Relaxed structures from a DFT study of F on O's site next to S on O's site in SiO2 (P3221)

They can include metastable forms, forms that only their symmetry keeps from distorting, and reference structures, such as a clean host or a free molecule. Many lattices were held, and may come from another functional. Learned potentials proposed many of the starting structures, and made any amorphous part.

A supercell with the defect (1 F, 94 O, 1 S and 48 Si atoms, charge -1), relaxed in r2SCAN:
144
Lattice="-12.2981 4.2602 0 -2.4596 -12.7805 0 7.3788 4.2602 10.8321" pbc="T T T"
Si -6.018 -10.427 0.035
Si -3.642 -6.286 0.044
Si -10.998 -2.011 0.001
Si -6.071 -1.995 0.016
Si -1.126 -1.965 0.052
O -7.017 -6.057 0.531
O -11.811 -6.022 0.478
O -9.529 -1.77 0.633
O -4.606 -1.752 0.645
O -7.071 2.507 0.614
O -4.607 -10.08 0.72
O -2.181 -6.005 0.667
O -11.941 2.453 0.658
O -9.495 1.677 1.144
O -4.612 1.784 1.131
O -4.626 -6.793 1.229
O -9.443 -6.744 1.194
O -12.001 -2.471 1.176
O -7.06 -2.498 1.188
O -2.13 -2.387 1.244
S -2.081 -11.429 1.456
Si -10.946 -6.516 1.754
Si -6.113 -6.498 1.798
Si -1.171 -6.535 1.818
Si -8.53 -2.265 1.805
Si -3.611 -2.193 1.846
Si -10.938 1.94 1.814
Si -6.063 2.01 1.783
Si -3.962 -10.352 2.237
O -11.452 -7.895 2.426
O -1.67 -7.936 2.406
O -9.051 -3.651 2.436
O -11.497 0.558 2.435
O -6.588 0.615 2.415
O -6.753 -7.762 2.537
O -4.088 -3.596 2.484
O -1.845 0.89 2.771
O -10.948 -5.383 2.917
O -6.057 -5.291 2.864
F -5.293 -9.736 3.05
O -1.103 -5.421 2.994
O -8.453 -1.152 2.973
O 1.504 -1.247 3.007
O -3.623 -1.066 2.996
O -6.032 3.114 2.96
Si -2.688 -8.714 3.425
Si -10.016 -4.252 3.585
Si -5.053 -4.27 3.591
Si -0.159 -4.267 3.608
Si -7.488 -0.018 3.599
Si -9.897 4.223 3.594
Si -7.63 -8.504 3.671
Si -2.772 0.071 3.773
O -3.584 -7.547 4.178
O -10.928 -3.077 4.211
O -1.076 -3.081 4.209
O -8.634 -7.393 4.294
O -5.971 -3.155 4.3
O -8.425 1.096 4.283
O 1.462 0.992 4.385
O -3.828 1.032 4.532
O -1.734 -9.292 4.633
O -4.146 -5.021 4.691
O -6.53 -0.641 4.741
O -8.892 3.626 4.717
O -9.109 -4.863 4.775
O 0.761 -4.858 4.802
O -1.79 -0.628 4.86
O -4.366 3.665 4.942
Si -3.648 -6.423 5.33
Si 1.303 -6.252 5.409
Si -8.605 -6.249 5.43
Si -6.035 -2.01 5.431
Si -1.157 -1.995 5.406
Si -8.473 2.246 5.416
Si 1.289 2.208 5.415
Si -3.727 2.3 5.528
O -2.201 -6.154 6.008
O -7.115 -6.04 6.016
O 0.314 -1.736 6.019
O -2.196 2.525 6.017
O -9.541 -1.755 6.068
O -4.574 -1.805 6.079
O -7.025 2.456 6.09
O 2.704 2.559 6.124
O -4.677 -6.872 6.506
O 0.299 -6.788 6.554
O -2.097 -2.57 6.59
O -7.07 -2.471 6.58
O 2.775 -2.462 6.566
O 0.259 1.751 6.578
O -7.115 6.098 6.647
O -4.575 1.866 6.843
Si -6.11 -6.554 7.178
Si -1.171 -6.562 7.18
Si -8.53 -2.262 7.228
Si -3.557 -2.325 7.225
Si 1.305 -2.242 7.19
Si -1.205 2.01 7.193
Si -6.098 2.015 7.335
Si 3.719 2.063 7.282
O -9.045 -3.663 7.838
O -4.034 -3.747 7.817
O 0.772 -3.625 7.829
O -1.739 0.636 7.844
O -1.645 -7.944 7.865
O -6.628 0.613 7.918
O 3.233 0.658 7.915
O -4.234 4.89 7.871
O -5.985 -5.412 8.318
O -1.102 -5.403 8.309
O 3.828 -5.428 8.417
O -3.513 -1.204 8.388
O 1.359 -1.125 8.358
O -1.116 3.124 8.367
O -6.139 3.148 8.489
O 3.795 3.178 8.453
Si -5.042 -4.273 8.97
Si -0.179 -4.258 8.978
Si -2.625 -0.02 9.026
Si 2.289 -0.005 9.047
Si -0.156 4.247 9.012
Si 2.344 -8.487 9.055
Si -7.541 -0.031 9.088
Si -5.128 4.268 9.067
O -5.898 -3.016 9.489
O -1.138 -3.124 9.618
O -1.076 5.423 9.618
O 1.491 -7.293 9.708
O 3.801 -3.156 9.724
O -3.571 1.096 9.702
O 1.352 1.137 9.693
O -6.038 5.397 9.759
O -4.191 -4.895 10.201
O 0.748 -4.844 10.161
O 3.192 -0.655 10.218
O -6.563 -0.61 10.227
O -1.643 -0.611 10.168
O -4.125 3.625 10.161
O 0.755 3.634 10.2
O 5.76 3.652 10.181
Si -5.966 -2.013 10.787
Si -1.132 -2.008 10.794
Si -1.152 6.51 10.812
